Relaxed structures: Fm-3m Al(100) on P6/mmm VB2(10-11)

12 cells of Al(100) on 8 of VB2(10-11), with [011] along [2-1-1-3]; the film is strained by +0.5% and −0.7% in the plane and +0.2% along its normal. The learned potential PET-MAD placed the film on the substrate, for up to three pairs of terminations. DFT then relaxed up to 6 Å on each side of the interface, with the rest of the substrate held and the rest of the film rigid, and the same atoms of each slab alone.

The interface (Al72B96V48), relaxed in r2SCAN+rVV10:
216
Lattice="-2.9856 -7.9332 0 10.4496 -3.9666 0 0 0 35.84" pbc="T T F"
B 4.479 -10.687 6.835
B 7.465 -10.687 6.835
B 0.001 -6.72 6.835
B 2.987 -6.72 6.835
B 5.972 -6.72 6.835
B 8.958 -6.72 6.835
B 1.494 -2.754 6.835
B 4.479 -2.754 6.835
B 2.986 -10.05 7.26
B 5.971 -10.05 7.26
V -1.493 -8.338 7.257
V 1.493 -8.338 7.257
V 4.478 -8.338 7.257
V 7.464 -8.338 7.257
B -1.493 -6.083 7.26
B 1.493 -6.083 7.26
B 4.479 -6.083 7.26
B 7.464 -6.083 7.26
V 0 -4.371 7.257
V 2.985 -4.371 7.257
V 5.971 -4.371 7.257
V 8.957 -4.371 7.257
B 0 -2.117 7.26
B 2.986 -2.117 7.26
B 0 -8.994 8.758
B 2.986 -8.994 8.758
B 5.972 -8.994 8.758
B -1.493 -5.028 8.758
B 1.493 -5.028 8.758
B 4.479 -5.028 8.758
B 7.464 -5.028 8.758
B 0 -1.061 8.758
V 4.479 -10.692 9.131
V 7.465 -10.692 9.131
V 0.001 -6.725 9.131
V 2.986 -6.725 9.131
V 5.972 -6.725 9.131
V 8.958 -6.725 9.131
V 1.494 -2.759 9.131
V 4.479 -2.759 9.131
B -1.493 -8.428 9.421
B 1.493 -8.428 9.421
B 4.479 -8.428 9.421
B 7.464 -8.428 9.421
B 0 -4.462 9.421
B 2.986 -4.462 9.421
B 5.971 -4.462 9.421
B 8.957 -4.462 9.421
B 5.971 -11.277 10.733
B -1.493 -7.311 10.733
B 1.492 -7.311 10.733
B 4.478 -7.311 10.733
B 7.464 -7.311 10.733
B 0 -3.344 10.733
B 2.985 -3.344 10.733
B 5.971 -3.344 10.733
V 0 -9.023 11.055
V 2.986 -9.023 11.055
V 5.971 -9.023 11.055
V -1.493 -5.056 11.055
V 1.493 -5.056 11.055
V 4.478 -5.056 11.055
V 7.464 -5.056 11.055
V 0 -1.09 11.055
B 4.478 -10.725 11.381
B 7.464 -10.725 11.381
B 0 -6.759 11.381
B 2.986 -6.759 11.381
B 5.971 -6.759 11.381
B 8.957 -6.759 11.381
B 1.493 -2.792 11.381
B 4.478 -2.792 11.381
B 1.493 -9.602 12.689
B 4.478 -9.602 12.689
B 7.464 -9.602 12.689
B 0 -5.635 12.689
B 2.986 -5.635 12.689
B 5.971 -5.635 12.689
B 8.957 -5.635 12.689
B 1.493 -1.668 12.689
V 5.965 -11.303 13.008
V -1.497 -7.331 13.011
V 1.491 -7.333 13.006
V 4.472 -7.337 13.01
V 7.462 -7.33 13.011
V -0.004 -3.369 13.007
V 2.979 -3.368 13.011
V 5.969 -3.365 13.008
B 0.001 -9.04 13.341
B 2.984 -9.043 13.345
B 5.971 -9.043 13.343
B -1.493 -5.074 13.343
B 1.491 -5.077 13.345
B 4.479 -5.076 13.341
B 7.463 -5.075 13.344
B -0.001 -1.11 13.343
B 7.466 -11.875 14.644
B 0 -7.907 14.639
B 5.974 -7.907 14.64
B 8.956 -7.913 14.649
B 4.479 -3.939 14.636
B 2.984 -7.918 14.655
B 1.492 -3.948 14.652
B 7.462 -3.95 14.652
V 1.488 -9.611 14.98
V 4.471 -9.617 14.984
V 7.459 -9.612 14.973
V 2.979 -5.652 14.977
V -0.003 -5.645 14.985
V 5.967 -5.645 14.977
V 8.952 -5.647 14.987
V 1.488 -1.681 14.973
B 5.97 -11.322 15.306
B 1.495 -7.354 15.314
B 4.475 -7.356 15.306
B -1.498 -7.343 15.311
B 7.461 -7.347 15.318
B 0.003 -3.389 15.313
B 2.979 -3.383 15.306
B 5.971 -3.383 15.314
B 5.982 -10.199 16.64
B 4.488 -6.235 16.647
B -1.491 -6.259 16.723
B 1.502 -6.258 16.698
B 7.467 -6.269 16.737
B 0.014 -2.27 16.655
B 2.988 -2.276 16.676
B 5.973 -2.304 16.724
V 0.009 -7.95 16.82
V 5.969 -7.939 16.829
V 4.481 -3.976 16.813
V 0.001 -0.005 16.849
V 2.997 -7.967 16.893
V -1.477 -3.995 16.853
V 1.501 -3.985 16.884
V 7.478 -4.002 16.874
B 3.012 -5.663 17.245
B 4.5 -9.656 17.265
B 7.468 -9.601 17.279
B 0.013 -5.687 17.283
B 5.967 -5.654 17.292
B 8.978 -5.689 17.278
B 1.512 -1.664 17.258
B 4.475 -1.712 17.294
Al 6.146 -10.42 18.906
Al 4.628 -6.716 18.906
Al 3.095 -3.101 18.934
Al 7.348 -7.852 19.033
Al -1.49 -7.537 18.985
Al 0.254 -2.194 18.954
Al 1.129 -8.375 19.144
Al 1.961 -5.734 19.11
Al 5.742 -4.12 19.078
Al 3.656 -9.296 19.213
Al 8.265 -5.036 19.227
Al -0.543 -4.752 19.209
Al 8.047 -9.618 21.005
Al 5.484 -8.54 21.019
Al 6.436 -5.956 21.013
Al 3.836 -4.92 20.992
Al 10.091 -4.251 21.022
Al 1.255 -3.9 21.047
Al 4.835 -2.3 21.034
Al 2.206 -1.333 20.995
Al 2.87 -7.529 21.09
Al 9.053 -6.916 21.086
Al 0.222 -6.6 21.065
Al 7.46 -3.251 21.096
Al 6.268 -10.372 23.018
Al 3.65 -9.374 23.026
Al 1.033 -8.405 23.012
Al 7.26 -7.747 23.028
Al -1.571 -7.417 23.032
Al 4.654 -6.727 23.023
Al 2.029 -5.737 23.019
Al 8.249 -5.086 23.021
Al -0.586 -4.764 23.015
Al 5.638 -4.107 23.013
Al 3.036 -3.104 23.027
Al 0.414 -2.11 23.014
Al 8.072 -9.552 25.04
Al 5.459 -8.56 25.04
Al 2.847 -7.569 25.04
Al 9.067 -6.907 25.04
Al 0.235 -6.577 25.04
Al 6.455 -5.916 25.04
Al 3.842 -4.924 25.04
Al 10.062 -4.263 25.04
Al 1.23 -3.933 25.04
Al 7.45 -3.271 25.04
Al 4.837 -2.28 25.04
Al 2.225 -1.288 25.04
Al 6.267 -10.377 27.055
Al 3.654 -9.386 27.055
Al 1.042 -8.394 27.055
Al 7.262 -7.733 27.055
Al -1.57 -7.402 27.055
Al 4.65 -6.741 27.055
Al 2.037 -5.75 27.055
Al 8.257 -5.089 27.055
Al -0.575 -4.758 27.055
Al 5.645 -4.097 27.055
Al 3.033 -3.105 27.055
Al 0.42 -2.114 27.055
Al 8.071 -9.553 29.087
Al 5.459 -8.562 29.087
Al 2.846 -7.57 29.087
Al 9.066 -6.909 29.087
Al 0.234 -6.578 29.087
Al 6.454 -5.917 29.087
Al 3.841 -4.925 29.087
Al 10.061 -4.264 29.087
Al 1.229 -3.934 29.087
Al 7.449 -3.273 29.087
Al 4.837 -2.281 29.087
Al 2.224 -1.289 29.087

The strained slab of Fm-3m Al(100) alone (Al72), relaxed in r2SCAN+rVV10:
72
Lattice="-2.9856 -7.9332 0 10.4496 -3.9666 0 0 0 24" pbc="T T F"
Al 6.267 -10.381 6.951
Al 3.655 -9.389 6.951
Al 1.042 -8.398 6.951
Al 7.262 -7.737 6.951
Al -1.57 -7.406 6.95
Al 4.65 -6.745 6.951
Al 2.037 -5.753 6.951
Al 8.257 -5.092 6.951
Al -0.575 -4.762 6.951
Al 5.645 -4.101 6.951
Al 3.033 -3.109 6.951
Al 0.42 -2.117 6.951
Al 8.071 -9.555 8.972
Al 5.458 -8.563 8.972
Al 2.846 -7.571 8.972
Al 9.066 -6.91 8.972
Al 0.233 -6.58 8.972
Al 6.453 -5.919 8.972
Al 3.841 -4.927 8.972
Al 10.061 -4.266 8.972
Al 1.229 -3.935 8.972
Al 7.449 -3.274 8.972
Al 4.836 -2.283 8.972
Al 2.224 -1.291 8.972
Al 6.267 -10.381 10.959
Al 3.654 -9.39 10.959
Al 1.042 -8.398 10.959
Al 7.262 -7.737 10.959
Al -1.571 -7.406 10.959
Al 4.649 -6.745 10.959
Al 2.037 -5.754 10.959
Al 8.257 -5.093 10.959
Al -0.575 -4.762 10.959
Al 5.645 -4.101 10.959
Al 3.032 -3.109 10.959
Al 0.42 -2.118 10.959
Al 8.07 -9.555 13.011
Al 5.458 -8.564 13.011
Al 2.845 -7.572 13.011
Al 9.065 -6.911 13.011
Al 0.233 -6.58 13.011
Al 6.453 -5.919 13.011
Al 3.841 -4.928 13.011
Al 10.061 -4.267 13.011
Al 1.228 -3.936 13.011
Al 7.448 -3.275 13.011
Al 4.836 -2.283 13.011
Al 2.224 -1.292 13.011
Al 6.265 -10.381 15.026
Al 3.653 -9.389 15.026
Al 1.041 -8.398 15.026
Al 7.261 -7.737 15.026
Al -1.572 -7.406 15.026
Al 4.648 -6.745 15.026
Al 2.036 -5.753 15.026
Al 8.256 -5.092 15.026
Al -0.577 -4.762 15.026
Al 5.643 -4.101 15.026
Al 3.031 -3.109 15.026
Al 0.419 -2.117 15.026
Al 8.069 -9.557 17.058
Al 5.457 -8.565 17.058
Al 2.845 -7.573 17.058
Al 9.065 -6.912 17.058
Al 0.232 -6.582 17.058
Al 6.452 -5.921 17.058
Al 3.84 -4.929 17.058
Al 10.06 -4.268 17.058
Al 1.228 -3.937 17.058
Al 7.448 -3.276 17.058
Al 4.835 -2.284 17.058
Al 2.223 -1.293 17.058
